CsLuScF7 (Amm2)

CsLuScF7 was modelled from CsSc2F7 (Cmmm; itself a constructed crystal) by replacing 50% of the Sc by Lu in an ordered pattern.

The geometry is from r2SCAN (our DFT code, 500 eV cutoff) under symmetry constraints. Single-point runs followed with the hybrid HSE06 (our DFT code). Values from PBEsol (our DFT code) follow a separate relaxation.

Computing times, on virtual CPUs of a shared AMD EPYC server
Method | k-points | One run
r2SCAN (our DFT code) | 5×5×6 | 73 s on 1 CPU
PBEsol (our DFT code) | 5×5×6 | 39 s on 1 CPU
rSCAN (GPAW) | 5×5×6 | not given
TASK (VASP) | 5×5×6 | not given
HSE06 (our DFT code) | 3×3×4 | 65 s on 1 CPU
DD-RSH-CAM (our DFT code) | 3×3×4 | 93 s on 1 CPU
HSE06+BSE (VASP) | 3×3×5 | not given
One run is the wall time to compute the 10-atom cell from scratch, at fixed geometry with those k-points, plus any analysis of its bands, orbitals and charges, which differs between methods. One run of DD-RSH-CAM (our DFT code) leaves out the run for its permittivity. The time of a method with +BSE in its name includes its semilocal bands and screening, but not the run whose gap it borrows.

{"space_group": "Amm2 (No. 38)", "abc_angstrom": [4.227, 6.702, 11.203], "angles": [90, 90, 90], "sites": [["F", "2b", 0.5, 0, 0.4944], ["F", "2a", 0, 0, 0.6987], ["F", "2a", 0, 0, 0.3034], ["F", "4e", 0.5, 0.3024, 0.3511], ["F", "4e", 0.5, 0.182, 0.1518], ["Lu", "2b", 0.5, 0, 0.6899], ["Sc", "2b", 0.5, 0, 0.3082], ["Cs", "2a", 0, 0, 0.9997]]}

At 0 K, r2SCAN finds no imaginary vibration at the zone centre, though the machine-learned potential SevenNet-0 finds a vibration that is very soft or unstable. Its r2SCAN energy of mixing from CsSc2F7 and CsLu2F7 in the Cmmm structure is +7 meV/atom.

Property | Method and value
Band gap (eV) | r2SCAN gives 5.98, HSE06 gives 8.29, PBEsol gives 5.55
Formation energy (eV/atom) | r2SCAN gives −4.097, PBEsol gives −3.798
Volume per atom (Å³) | r2SCAN gives 15.87, PBEsol gives 15.71
Mean static permittivity | r2SCAN gives 8.5, PBEsol gives 9.4

In r2SCAN the gap is direct; the valence edge is mainly Lu f and F p; the conduction edge is mainly Sc d. The hybrid DD-RSH-CAM in our DFT code disagrees on the band gap, giving 12.63 eV. Local-orbital optB88-vdW in the program CP2K has no result, as its relaxation didn't settle in 14 steps.